Relaxed structures: P-3m1 La2O3(01-11) on Pmc21 AlGaN2(100) [wurtzite (11-20)]

3 cells of La2O3(01-11) on 3 of AlGaN2(100), with [1-213] along [01-1]; the film is strained by +3.3% and −2.0% in the plane and +0.3% along its normal. The learned potential PET-MAD placed the film on the substrate, for up to three pairs of terminations. DFT then relaxed up to 6 Å on each side of the interface, with the rest of the substrate held and the rest of the film rigid, and the same atoms of each slab alone.

The strained slab of P-3m1 La2O3(01-11) alone (42 La and 63 O atoms), relaxed in r2SCAN+rVV10:
105
Lattice="5.0877 5.4351 0 -10.1755 5.4351 0 0 0 33.6" pbc="T T F"
O 1.001 6.426 7.024
O -2.392 8.237 7.023
O -5.783 10.049 7.024
La -1.869 1.066 7.649
La -5.261 2.876 7.649
La -8.654 4.687 7.648
O 0.863 2.086 8.091
O -2.527 3.894 8.091
O -5.917 5.707 8.091
La -0.008 4.537 8.189
La -3.401 6.349 8.188
La -6.792 8.161 8.189
O 2.238 4.662 8.845
O -1.155 6.473 8.844
O -4.546 8.285 8.844
O -1.617 1.528 9.912
O -5.008 3.339 9.911
O -8.4 5.152 9.91
La 0.643 1.678 10.562
La -2.749 3.49 10.562
La -6.14 5.301 10.562
O -0.134 4.301 10.765
O -3.526 6.112 10.764
O -6.917 7.924 10.764
La 2.461 5.073 11.129
La -0.931 6.884 11.129
La -4.323 8.696 11.129
O 4.701 5.185 11.802
O 1.308 6.996 11.802
O -2.084 8.808 11.802
O 0.878 2.12 12.894
O -2.514 3.932 12.894
O -5.906 5.744 12.894
La -0.258 4.06 13.574
La -3.65 5.872 13.574
La -7.042 7.684 13.574
O 2.345 4.855 13.83
O -1.047 6.667 13.83
O -4.438 8.479 13.83
La -0.138 0.216 14.082
La -3.53 2.028 14.082
La -6.921 3.84 14.082
O -1.275 2.152 14.765
O -4.667 3.964 14.765
O -8.059 5.776 14.765
O -0.01 4.537 15.868
O -3.402 6.348 15.868
O -6.794 8.16 15.868
La 2.246 4.665 16.548
La -1.146 6.476 16.548
La -4.538 8.288 16.548
O 4.849 5.46 16.805
O 1.457 7.272 16.805
O -1.935 9.083 16.805
La -1.026 2.633 17.057
La -4.418 4.444 17.057
La -7.809 6.256 17.057
O 1.229 2.757 17.74
O -2.163 4.568 17.74
O -5.555 6.38 17.74
O 2.494 5.141 18.843
O -0.898 6.953 18.843
O -4.29 8.765 18.843
La 4.75 5.269 19.523
La 1.358 7.081 19.523
La -2.034 8.893 19.523
O -1.127 2.441 19.779
O -4.518 4.253 19.779
O -7.91 6.064 19.779
La 1.478 3.237 20.031
La -1.914 5.049 20.031
La -5.306 6.861 20.031
O 0.341 5.173 20.714
O -3.051 6.985 20.714
O -6.443 8.796 20.714
O -0.1 0.28 21.802
O -3.492 2.092 21.802
O -6.884 3.903 21.802
La -1.252 2.207 22.453
La -4.644 4.018 22.453
La -8.036 5.83 22.453
O 1.345 2.984 22.832
O -2.047 4.796 22.832
O -5.439 6.607 22.832
La 0.569 5.607 23.035
La -2.823 7.419 23.035
La -6.215 9.231 23.035
O 2.832 5.761 23.675
O -0.56 7.573 23.675
O -3.952 9.385 23.675
O -1.037 2.603 24.731
O -4.428 4.414 24.731
O -7.82 6.226 24.731
La 1.206 2.724 25.373
La -2.186 4.536 25.373
La -5.577 6.347 25.373
O 0.346 5.194 25.486
O -3.046 7.005 25.486
O -6.437 8.817 25.486
La 3.066 6.199 25.942
La -0.325 8.01 25.942
La -3.717 9.822 25.942
O 0.205 0.848 26.536
O -3.187 2.66 26.536
O -6.578 4.472 26.536

The interface (36 Al, 36 Ga, 42 La, 72 N and 63 O atoms), relaxed in r2SCAN+rVV10:
249
Lattice="5.0877 5.4351 0 -10.1755 5.4351 0 0 0 51.84" pbc="T T F"
N -1.853 1.844 6.704
N -4.398 3.591 6.704
N 0.689 3.591 6.704
N -6.941 7.279 6.704
N -1.854 7.279 6.704
N -4.398 9.027 6.704
Al -0.094 1.993 6.916
Al -2.639 3.441 6.919
Al 2.449 3.441 6.919
Al -5.182 7.428 6.916
Al -0.094 7.428 6.916
Al -2.639 8.876 6.919
Ga -5.078 4.534 8.221
Ga 0.01 4.534 8.221
Ga -7.622 6.335 8.22
Ga -2.534 6.335 8.22
Ga 2.554 6.335 8.22
Ga -5.078 9.969 8.221
N 0.597 0.937 8.272
N -7.035 4.497 8.274
N -1.947 4.497 8.274
N 3.14 4.497 8.274
N -4.49 6.372 8.272
N 0.597 6.372 8.272
N -1.893 1.841 9.838
N -4.438 3.593 9.838
N 0.65 3.593 9.838
N -6.981 7.277 9.838
N -1.893 7.277 9.838
N -4.438 9.028 9.838
Al 0.003 1.819 9.862
Al -2.542 3.615 9.863
Al 2.546 3.615 9.863
Al -5.085 7.254 9.862
Al 0.003 7.254 9.862
Al -2.542 9.05 9.863
N 0.588 0.94 11.415
N -7.043 4.494 11.416
Ga -5.084 4.521 11.412
N -1.956 4.494 11.416
Ga 0.004 4.521 11.412
N 3.132 4.494 11.416
Ga -7.629 6.348 11.412
Ga -2.541 6.348 11.412
Ga 2.547 6.348 11.412
N -4.5 6.375 11.415
N 0.588 6.375 11.415
Ga -5.084 9.956 11.412
Al 0 1.816 12.981
N -1.889 1.854 12.981
N -4.433 3.581 12.981
Al -2.544 3.619 12.981
N 0.655 3.581 12.981
Al 2.544 3.619 12.981
N -6.977 7.289 12.981
Al -5.088 7.251 12.981
N -1.889 7.289 12.981
Al 0 7.251 12.981
N -4.433 9.017 12.981
Al -2.544 9.054 12.981
N 0.58 0.944 14.551
N -7.051 4.491 14.551
Ga -5.09 4.52 14.551
N -1.963 4.491 14.551
Ga -0.002 4.52 14.551
N 3.124 4.491 14.551
Ga -7.634 6.35 14.551
N -4.507 6.379 14.551
Ga -2.546 6.35 14.551
N 0.58 6.379 14.551
Ga 2.542 6.35 14.551
Ga -5.09 9.955 14.551
Al 0 1.816 16.122
N -1.889 1.854 16.122
N -4.433 3.581 16.122
Al -2.544 3.619 16.122
N 0.655 3.581 16.122
Al 2.544 3.619 16.122
N -6.977 7.289 16.122
Al -5.088 7.251 16.122
N -1.889 7.289 16.122
Al 0 7.251 16.122
N -4.433 9.017 16.122
Al -2.544 9.054 16.122
N 0.58 0.944 17.693
N -7.051 4.491 17.693
Ga -5.09 4.52 17.693
N -1.963 4.491 17.693
Ga -0.002 4.52 17.693
N 3.124 4.491 17.693
Ga -7.634 6.35 17.693
N -4.507 6.379 17.693
Ga -2.546 6.35 17.693
N 0.58 6.379 17.693
Ga 2.542 6.35 17.693
Ga -5.09 9.955 17.693
N -4.43 3.581 19.249
N -1.889 1.84 19.261
Al 0 1.83 19.261
Al -2.539 3.611 19.258
N 0.658 3.596 19.285
Al 2.545 3.623 19.28
Al 0.003 7.248 19.268
N -6.977 7.289 19.262
Al -5.088 7.254 19.252
N -1.889 7.281 19.268
N -4.431 9.024 19.257
Al -2.536 9.049 19.264
N 0.577 0.958 20.827
N -7.063 4.491 20.838
Ga -5.095 4.521 20.808
N -1.951 4.491 20.806
Ga -2.548 6.334 20.837
Ga -7.644 6.352 20.823
N -4.51 6.371 20.796
N 0.584 6.37 20.84
Ga 2.543 6.359 20.847
Ga -5.102 9.97 20.794
Ga -0.001 4.523 20.866
N 3.115 4.49 20.874
N -4.402 3.568 22.337
Al 0.032 1.849 22.43
N -1.847 1.875 22.394
Al -2.515 3.639 22.394
Al -5.114 7.225 22.373
N -6.991 7.293 22.414
N -1.897 7.253 22.427
Al 0.006 7.267 22.41
N -4.449 8.988 22.38
Al -2.547 8.998 22.405
N 0.653 3.625 22.523
Al 2.529 3.628 22.495
Ga -5.255 10.11 23.667
Ga -7.574 6.132 23.834
N 0.699 0.859 23.885
Ga -5.125 4.442 23.859
N -1.932 4.569 23.878
N -4.588 6.298 23.85
N -7.042 4.32 23.971
Ga -0.037 4.762 23.989
Ga -2.69 6.313 23.954
Ga 2.56 6.423 23.956
N 0.645 6.542 23.994
N 3.111 4.539 24.054
O -1.553 1.705 25.456
O -4.472 3.917 25.575
O -7.326 6.447 25.729
O 0.165 4.492 25.916
O -2.551 6.818 25.868
La 0.92 2.234 26.075
La -2.239 3.797 26.194
La -5.098 6.361 26.27
La -0.188 7.233 26.353
La -3.149 9.524 26.351
La 3.285 5.157 26.846
O -5.266 8.643 26.807
O 0.383 0.448 27.434
O -6.499 3.54 27.595
O 1.788 6.984 27.618
O 2.017 3.276 28.028
O -1.701 4.437 28.438
O -4.974 6.191 28.616
La 0.534 4.64 29.282
La -6.132 8.164 29.28
La -2.742 6.402 29.351
La -2.692 2.43 29.741
O 3.33 5.351 29.688
La -6.07 4.286 29.757
La -9.535 5.977 29.811
O -0.296 7.027 29.779
O -3.648 8.992 29.794
O -0.378 2.622 30.344
O -3.801 4.366 30.446
O -7.273 6.283 30.355
O 0.787 4.908 31.572
O -2.605 6.72 31.572
O -5.997 8.532 31.572
La 3.043 5.036 32.252
La -0.349 6.848 32.252
La -3.741 8.66 32.252
O -2.834 2.208 32.508
O -6.225 4.02 32.508
O -9.617 5.831 32.508
La -0.229 3.004 32.76
La -3.621 4.816 32.76
La -7.013 6.627 32.76
O 2.025 3.128 33.444
O -1.367 4.94 33.444
O -4.758 6.752 33.444
O 3.291 5.513 34.547
O -0.101 7.324 34.547
O -3.493 9.136 34.547
La -2.933 2.017 35.226
La -6.325 3.829 35.226
La -9.717 5.641 35.226
O -0.33 2.812 35.483
O -3.722 4.624 35.483
O -7.113 6.436 35.483
La 2.275 3.609 35.735
La -1.117 5.42 35.735
La -4.509 7.232 35.735
O 1.137 5.544 36.418
O -2.255 7.356 36.418
O -5.646 9.168 36.418
O -2.685 2.494 37.521
O -6.077 4.306 37.521
O -9.469 6.117 37.521
La -0.429 2.622 38.201
La -3.821 4.434 38.201
La -7.213 6.245 38.201
O 2.174 3.417 38.458
O -1.218 5.229 38.458
O -4.609 7.04 38.458
La 1.387 6.025 38.709
La -2.005 7.837 38.709
La -5.397 9.648 38.709
O 3.641 6.149 39.393
O 0.249 7.961 39.393
O -3.142 9.772 39.393
O -0.191 3.068 40.481
O -3.583 4.879 40.481
O -6.975 6.691 40.481
La 2.049 3.183 41.132
La -1.343 4.994 41.132
La -4.735 6.806 41.132
O 1.254 5.772 41.511
O -2.138 7.583 41.511
O -5.53 9.395 41.511
La -1.218 1.148 41.713
La -4.61 2.96 41.713
La -8.002 4.772 41.713
O 1.045 1.302 42.353
O -2.347 3.114 42.353
O -5.739 4.926 42.353
O 2.264 3.579 43.409
O -1.128 5.39 43.409
O -4.519 7.202 43.409
La 1.115 5.512 44.052
La -2.277 7.323 44.052
La -5.668 9.135 44.052
O 3.647 6.17 44.164
O 0.255 7.981 44.164
O -3.136 9.793 44.164
La 1.279 1.74 44.62
La -2.112 3.551 44.62
La -5.504 5.363 44.62
O 0.114 3.636 45.214
O -3.278 5.448 45.214
O -6.669 7.26 45.214
